Relaxed structures from a DFT study of the reaction MoCl4* → MoCl3* + Cl* (further dissociation; following MoCl5 → MoCl4* + Cl*; the grafted Mo is bonded to seven Co of the surface) on bare Co(0001)

They can include metastable forms and reference structures, such as a clean host or a free molecule. Learned potentials proposed many of the starting structures, and made any amorphous part.

A slab (Cl5Co64Mo, net moment 117.4 μB), relaxed in r2SCAN+rVV10 with the first 32 atoms held:
70
Lattice="9.8533 0 0 -4.9267 8.5332 0 0 0 22.5" pbc="T T F"
Co 0 1.422 6
Co 2.463 1.422 6
Co 4.927 1.422 6
Co 7.39 1.422 6
Co -1.232 3.555 6
Co 1.232 3.555 6
Co 3.695 3.555 6
Co 6.158 3.555 6
Co -2.463 5.689 6
Co 0 5.689 6
Co 2.463 5.689 6
Co 4.927 5.689 6
Co -3.695 7.822 6
Co -1.232 7.822 6
Co 1.232 7.822 6
Co 3.695 7.822 6
Co 1.232 0.711 8.001
Co 3.695 0.711 8.001
Co 6.158 0.711 8.001
Co 8.622 0.711 8.001
Co 0 2.844 8.001
Co 2.463 2.844 8.001
Co 4.927 2.844 8.001
Co 7.39 2.844 8.001
Co -1.232 4.978 8.001
Co 1.232 4.978 8.001
Co 3.695 4.978 8.001
Co 6.158 4.978 8.001
Co -2.463 7.111 8.001
Co 0 7.111 8.001
Co 2.463 7.111 8.001
Co 4.927 7.111 8.001
Co 7.39 1.414 10.049
Co 1.234 3.554 10.048
Co 3.695 3.551 10.038
Co -2.463 5.647 10.019
Co 2.461 5.691 10.043
Co -1.21 7.845 10.009
Co 0 1.422 10.09
Co 2.451 1.397 10.078
Co 4.939 1.43 10.068
Co -1.225 3.558 10.06
Co 6.151 3.572 10.062
Co -0.013 5.688 10.078
Co 4.938 5.717 10.126
Co 1.233 7.821 10.076
Co 3.687 7.817 10.107
Co -3.769 7.857 10.066
Co -2.472 7.128 11.791
Co 7.396 2.851 11.943
Co 3.737 0.714 12.009
Co 6.142 0.71 12.01
Co 8.597 0.738 12.023
Co -0.007 2.842 11.966
Co 2.46 2.842 11.955
Co 4.937 2.879 11.966
Co 3.675 4.946 11.956
Co 1.247 4.956 11.975
Co -0.006 7.077 12
Co 2.439 7.072 12.003
Co 1.252 0.736 12.135
Co -1.244 4.983 12.052
Co 6.181 5.001 12.079
Co 4.96 7.074 12.278
Cl 3.324 7.958 13.902
Mo -2.146 7.625 13.974
Cl 4.631 0.753 14.194
Cl -0.401 5.863 14.16
Cl 5.953 5.898 14.327
Cl 1.321 0.914 14.523

A slab (Cl5Co64Mo, net moment 116.9 μB), relaxed in r2SCAN+rVV10 with the first 32 atoms held:
70
Lattice="9.8533 0 0 -4.9267 8.5332 0 0 0 22.5" pbc="T T F"
Co 0 1.422 6
Co 2.463 1.422 6
Co 4.927 1.422 6
Co 7.39 1.422 6
Co -1.232 3.556 6
Co 1.232 3.556 6
Co 3.695 3.556 6
Co 6.158 3.556 6
Co -2.463 5.689 6
Co 0 5.689 6
Co 2.463 5.689 6
Co 4.927 5.689 6
Co -3.695 7.822 6
Co -1.232 7.822 6
Co 1.232 7.822 6
Co 3.695 7.822 6
Co 1.232 0.711 8.001
Co 3.695 0.711 8.001
Co 6.158 0.711 8.001
Co 8.622 0.711 8.001
Co 0 2.844 8.001
Co 2.463 2.844 8.001
Co 4.927 2.844 8.001
Co 7.39 2.844 8.001
Co -1.232 4.978 8.001
Co 1.232 4.978 8.001
Co 3.695 4.978 8.001
Co 6.158 4.978 8.001
Co -2.463 7.111 8.001
Co 0 7.111 8.001
Co 2.463 7.111 8.001
Co 4.927 7.111 8.001
Co 3.698 3.557 10.043
Co 0.009 5.631 10.019
Co -1.283 7.863 10.015
Co 1.256 7.854 10.025
Co -0.006 1.424 10.058
Co 2.463 1.426 10.077
Co 4.918 1.401 10.099
Co 7.385 1.417 10.077
Co -1.249 3.551 10.053
Co 1.244 3.565 10.08
Co 6.146 3.561 10.051
Co -2.461 5.692 10.08
Co 2.438 5.701 10.083
Co 4.924 5.698 10.061
Co -3.713 7.819 10.091
Co 3.693 7.817 10.104
Co -0.033 7.092 11.763
Co -0.006 2.879 11.947
Co 1.241 0.736 12
Co 8.659 0.731 12.041
Co 4.928 2.838 11.97
Co 7.374 2.827 11.954
Co 2.484 2.853 11.964
Co -1.25 4.956 12.031
Co 3.691 4.995 11.957
Co 6.127 4.966 12.009
Co -2.454 7.095 12.019
Co 2.425 7.115 12.03
Co 4.913 7.112 12.045
Co 3.693 0.704 12.123
Co 6.186 0.702 12.092
Co 1.22 4.977 12.143
Cl 0.168 0.01 13.884
Mo -0.128 7.065 13.961
Cl -2.273 5.773 14.095
Cl 1.912 8.309 14.252
Cl 3.634 0.554 14.515
Cl 1.048 5.037 14.525

A slab (Cl5Co64Mo, net moment 117 μB), relaxed in r2SCAN+rVV10 with the first 32 atoms held:
70
Lattice="9.8533 0 0 -4.9267 8.5332 0 0 0 22.5" pbc="T T F"
Co 0 1.422 6
Co 2.463 1.422 6
Co 4.927 1.422 6
Co 7.39 1.422 6
Co -1.232 3.555 6
Co 1.232 3.555 6
Co 3.695 3.555 6
Co 6.158 3.555 6
Co -2.463 5.689 6
Co 0 5.689 6
Co 2.463 5.689 6
Co 4.927 5.689 6
Co -3.695 7.822 6
Co -1.232 7.822 6
Co 1.232 7.822 6
Co 3.695 7.822 6
Co 1.232 0.711 8.001
Co 3.695 0.711 8.001
Co 6.158 0.711 8.001
Co 8.622 0.711 8.001
Co 0 2.844 8.001
Co 2.463 2.844 8.001
Co 4.927 2.844 8.001
Co 7.39 2.844 8.001
Co -1.232 4.978 8.001
Co 1.232 4.978 8.001
Co 3.695 4.978 8.001
Co 6.158 4.978 8.001
Co -2.463 7.111 8.001
Co 0 7.111 8.001
Co 2.463 7.111 8.001
Co 4.927 7.111 8.001
Co 6.149 3.556 10.042
Co -0.015 5.63 10.019
Co -1.264 7.853 10.026
Co 1.275 7.861 10.014
Co -0.001 1.423 10.058
Co 2.461 1.416 10.078
Co 4.928 1.4 10.099
Co 7.382 1.425 10.077
Co -1.252 3.565 10.08
Co 1.241 3.55 10.053
Co 3.7 3.56 10.052
Co -2.445 5.7 10.082
Co 2.455 5.691 10.082
Co 4.922 5.697 10.062
Co -3.7 7.816 10.105
Co 3.705 7.819 10.091
Co 0.03 7.091 11.762
Co 0 2.878 11.947
Co 1.188 0.731 12.041
Co 8.605 0.735 11.999
Co 2.474 2.826 11.954
Co 4.92 2.838 11.97
Co 7.364 2.852 11.964
Co 1.245 4.956 12.032
Co 3.722 4.965 12.011
Co 6.158 4.995 11.957
Co -2.428 7.115 12.032
Co 2.449 7.095 12.02
Co 4.936 7.111 12.046
Co 3.662 0.701 12.09
Co 6.153 0.702 12.124
Co -1.225 4.977 12.143
Cl 9.676 0.011 13.884
Mo 0.126 7.059 13.967
Cl 2.273 5.764 14.095
Cl -1.921 8.299 14.246
Cl 6.21 0.555 14.516
Cl -1.051 5.027 14.523

A slab (Cl5Co64Mo, net moment 113.8 μB), relaxed in r2SCAN+rVV10 with the first 32 atoms held:
70
Lattice="9.8533 0 0 -4.9267 8.5332 0 0 0 22.5" pbc="T T F"
Co 0 1.422 6
Co 2.463 1.422 6
Co 4.927 1.422 6
Co 7.39 1.422 6
Co -1.232 3.555 6
Co 1.232 3.555 6
Co 3.695 3.555 6
Co 6.158 3.555 6
Co -2.463 5.689 6
Co 0 5.689 6
Co 2.463 5.689 6
Co 4.927 5.689 6
Co -3.695 7.822 6
Co -1.232 7.822 6
Co 1.232 7.822 6
Co 3.695 7.822 6
Co 1.232 0.711 8.001
Co 3.695 0.711 8.001
Co 6.158 0.711 8.001
Co 8.622 0.711 8.001
Co 0 2.844 8.001
Co 2.463 2.844 8.001
Co 4.927 2.844 8.001
Co 7.39 2.844 8.001
Co -1.232 4.978 8.001
Co 1.232 4.978 8.001
Co 3.695 4.978 8.001
Co 6.158 4.978 8.001
Co -2.463 7.111 8.001
Co 0 7.111 8.001
Co 2.463 7.111 8.001
Co 4.927 7.111 8.001
Co 2.443 1.423 10.036
Co 1.229 3.568 10.041
Co -1.258 7.821 10.017
Co 1.253 7.835 10.032
Co -0.008 1.419 10.068
Co 4.927 1.425 10.069
Co 7.391 1.418 10.082
Co -1.252 3.561 10.051
Co 3.7 3.557 10.05
Co 6.153 3.557 10.078
Co -2.466 5.702 10.068
Co -0.004 5.681 10.088
Co 2.456 5.697 10.071
Co 4.918 5.692 10.056
Co -3.698 7.824 10.099
Co 3.687 7.819 10.087
Co 3.653 0.709 11.941
Co 2.476 2.819 11.937
Co -0.008 2.869 11.936
Co -0.008 7.229 11.939
Co 8.641 0.698 12.026
Co 7.388 2.818 12.012
Co 4.912 2.851 12.037
Co 3.71 4.967 11.991
Co 6.139 5.001 11.965
Co -2.431 7.102 12.024
Co 2.416 7.104 12.013
Co 4.92 7.117 12.02
Co 1.23 0.723 12.051
Co 6.145 0.723 12.062
Co -1.233 4.922 12.074
Co 1.229 4.91 12.07
Cl 6.177 2.194 13.89
Mo 0.002 6.24 13.868
Cl 4.917 8.53 13.899
Cl -2.38 5.762 14.118
Cl 2.386 5.752 14.099
Cl 0.004 7.602 15.728

A slab (Cl5Co64Mo, net moment 113.6 μB), relaxed in r2SCAN+rVV10 with the first 32 atoms held:
70
Lattice="9.8533 0 0 -4.9267 8.5332 0 0 0 22.5" pbc="T T F"
Co 0 1.422 6
Co 2.463 1.422 6
Co 4.927 1.422 6
Co 7.39 1.422 6
Co -1.232 3.555 6
Co 1.232 3.555 6
Co 3.695 3.555 6
Co 6.158 3.555 6
Co -2.463 5.689 6
Co 0 5.689 6
Co 2.463 5.689 6
Co 4.927 5.689 6
Co -3.695 7.822 6
Co -1.232 7.822 6
Co 1.232 7.822 6
Co 3.695 7.822 6
Co 1.232 0.711 8.001
Co 3.695 0.711 8.001
Co 6.158 0.711 8.001
Co 8.622 0.711 8.001
Co 0 2.844 8.001
Co 2.463 2.844 8.001
Co 4.927 2.844 8.001
Co 7.39 2.844 8.001
Co -1.232 4.978 8.001
Co 1.232 4.978 8.001
Co 3.695 4.978 8.001
Co 6.158 4.978 8.001
Co -2.463 7.111 8.001
Co 0 7.111 8.001
Co 2.463 7.111 8.001
Co 4.927 7.111 8.001
Co 2.45 1.423 10.038
Co -1.249 3.54 10.017
Co 3.708 3.547 10.043
Co -1.247 7.819 10.034
Co 1.239 7.852 10.019
Co 0.004 1.418 10.069
Co 4.931 1.431 10.075
Co 7.391 1.419 10.085
Co 1.231 3.579 10.063
Co 6.156 3.569 10.093
Co -2.473 5.705 10.06
Co 0.016 5.687 10.083
Co 2.447 5.685 10.062
Co 4.933 5.696 10.055
Co -3.69 7.829 10.113
Co 3.697 7.82 10.065
Co 3.653 0.695 11.946
Co 2.484 2.825 11.942
Co -0.006 2.876 11.934
Co -1.228 4.913 11.945
Co 3.722 4.979 11.934
Co 2.414 7.112 11.932
Co 8.632 0.705 12.009
Co 7.396 2.84 12.023
Co 4.919 2.856 12.049
Co 6.16 5.021 12.036
Co -2.43 7.085 12.045
Co 4.899 7.124 12.03
Co 0.015 7.189 11.983
Co 1.227 0.734 12.061
Co 6.143 0.722 12.054
Co 1.276 4.942 12.149
Cl 9.787 0.045 13.895
Cl 6.18 2.177 13.888
Mo -0.347 6.148 13.904
Cl -2.778 5.913 14.143
Cl 1.703 5.158 14.487
Cl -0.439 7.725 15.582

A slab (Cl5Co64Mo, net moment 113.3 μB), relaxed in r2SCAN+rVV10 with the first 32 atoms held:
70
Lattice="9.8533 0 0 -4.9267 8.5332 0 0 0 22.5" pbc="T T F"
Co 0 1.422 6
Co 2.463 1.422 6
Co 4.927 1.422 6
Co 7.39 1.422 6
Co -1.232 3.556 6
Co 1.232 3.556 6
Co 3.695 3.556 6
Co 6.158 3.556 6
Co -2.463 5.689 6
Co 0 5.689 6
Co 2.463 5.689 6
Co 4.927 5.689 6
Co -3.695 7.822 6
Co -1.232 7.822 6
Co 1.232 7.822 6
Co 3.695 7.822 6
Co 1.232 0.711 8.001
Co 3.695 0.711 8.001
Co 6.158 0.711 8.001
Co 8.622 0.711 8.001
Co 0 2.844 8.001
Co 2.463 2.844 8.001
Co 4.927 2.844 8.001
Co 7.39 2.844 8.001
Co -1.232 4.978 8.001
Co 1.232 4.978 8.001
Co 3.695 4.978 8.001
Co 6.158 4.978 8.001
Co -2.463 7.111 8.001
Co 0 7.111 8.001
Co 2.463 7.111 8.001
Co 4.927 7.111 8.001
Co -2.46 5.689 10.025
Co 0.009 5.665 10.024
Co 4.92 5.698 10.043
Co 0 1.43 10.075
Co 2.46 1.425 10.081
Co 4.914 1.42 10.114
Co 7.402 1.421 10.051
Co -1.235 3.548 10.057
Co 1.236 3.549 10.078
Co 3.697 3.547 10.056
Co 6.151 3.549 10.058
Co 2.447 5.687 10.063
Co -3.707 7.819 10.07
Co -1.234 7.847 10.051
Co 1.231 7.839 10.064
Co 3.683 7.816 10.084
Co -1.255 4.995 11.946
Co 3.721 4.988 11.94
Co 6.158 5.005 11.94
Co -2.445 7.089 11.949
Co 1.214 0.693 11.992
Co 8.636 0.699 12.006
Co 2.501 2.85 12.023
Co -0.041 2.867 12.02
Co 4.94 2.872 12.039
Co 7.395 2.855 11.996
Co 1.226 5.014 12.043
Co -0.036 7.059 11.975
Co 2.452 7.085 12.008
Co 4.923 7.106 12.047
Co 3.639 0.701 12.074
Co 6.181 0.747 12.072
Cl -0.002 0.031 13.876
Cl 1.238 3.525 13.865
Mo 0.408 7.982 13.921
Cl 6.273 2.148 13.985
Cl 3.356 0.495 14.548
Cl 2.156 6.915 14.938
